Relaxed surfaces of BiFeO3 (R3c)

Miller indices refer to the conventional cell with roughly a = 5.6 Å, c = 13.9 Å. A slab's termination, or an adsorbate's site, needn't be the most stable one. Unless it was free, the lattice is the bulk crystal's, which may come from another functional.

A (11-20) slab with OH added as an adsorbate (6 Bi, 6 Fe, 1 H and 19 O atoms, net moment 1 μB), relaxed in r2SCAN with the first 18 atoms held:
32
Lattice="5.6337 0 0 0.1111 7.927 0 0 0 22.6052" pbc="T T F"
O 0.962 1.723 6.073
O 4.515 5.557 6.395
O 2.232 7.334 6.859
Bi 0.205 7.892 6.983
Fe 2.319 1.881 7.296
Fe 2.899 5.671 7.292
O 2.386 3.791 7.412
Bi 5.605 4.025 7.391
O 3.774 1.216 8.4
O 0.736 5.729 8.516
O 0.98 1.293 8.69
O 3.539 5.867 9.102
O 4.966 3.671 9.589
Bi 2.697 0.04 9.896
Fe 5.243 1.768 10.009
Fe 5.299 5.732 10.097
Bi 2.752 4.004 10.212
O 5.021 7.635 10.517
O 3.467 1.916 11.009
O 1.117 5.236 11.499
O 0.59 1.941 11.623
O 3.852 5.138 11.649
O 2.341 7.805 12.524
Fe 2.88 1.672 12.825
Bi 5.688 7.824 12.753
Fe 2.504 5.743 12.904
Bi 0.13 3.688 13.024
O 2.181 3.298 13.35
O 4.529 1.554 13.701
O 1.252 5.831 14.03
O 3.906 5.946 14.07
H 3.557 6.139 14.949

A (11-20) slab (6 Bi, 6 Fe and 18 O atoms), relaxed in r2SCAN with the first 18 atoms held:
30
Lattice="5.6337 0 0 0.1111 7.927 0 0 0 22.6052" pbc="T T F"
O 0.962 1.723 6.073
O 4.515 5.557 6.395
O 2.232 7.334 6.859
Bi 0.205 7.892 6.983
Fe 2.319 1.881 7.296
Fe 2.899 5.671 7.292
O 2.386 3.791 7.412
Bi 5.605 4.025 7.391
O 3.774 1.216 8.4
O 0.736 5.729 8.516
O 0.98 1.293 8.69
O 3.539 5.867 9.102
O 4.966 3.671 9.589
Bi 2.697 0.04 9.896
Fe 5.243 1.768 10.009
Fe 5.299 5.732 10.097
Bi 2.752 4.004 10.212
O 5.021 7.635 10.517
O 3.486 1.904 11.002
O 1.038 5.257 11.412
O 0.687 1.761 11.586
O 3.834 5.18 11.704
Bi 5.549 0.063 12.717
O 2.451 7.757 12.691
Fe 2.845 1.71 12.813
Fe 2.378 5.849 12.807
Bi 0.152 3.935 13.127
O 2.179 3.376 13.245
O 4.463 1.601 13.707
O 1.016 5.697 14.027

A (11-20) slab (6 Bi, 6 Fe and 18 O atoms), relaxed in HSE06+D4 with the first 18 atoms held:
30
Lattice="5.6337 0 0 0.1111 7.927 0 0 0 22.6052" pbc="T T F"
O 0.962 1.723 6.073
O 4.515 5.557 6.395
O 2.232 7.334 6.859
Bi 0.205 7.892 6.983
Fe 2.319 1.881 7.296
Fe 2.899 5.671 7.292
O 2.386 3.791 7.412
Bi 5.605 4.025 7.391
O 3.774 1.216 8.4
O 0.736 5.729 8.516
O 0.98 1.293 8.69
O 3.539 5.867 9.102
O 4.966 3.671 9.589
Bi 2.697 0.04 9.896
Fe 5.243 1.768 10.009
Fe 5.299 5.732 10.097
Bi 2.752 4.004 10.212
O 5.021 7.635 10.517
O 3.48 1.899 10.976
O 1.043 5.26 11.409
O 0.688 1.751 11.567
O 3.833 5.18 11.685
Bi 5.559 0.078 12.678
O 2.46 7.759 12.656
Fe 2.864 1.708 12.785
Fe 2.391 5.87 12.78
Bi 0.191 3.955 13.102
O 2.183 3.364 13.204
O 4.473 1.58 13.673
O 1.066 5.667 14.023
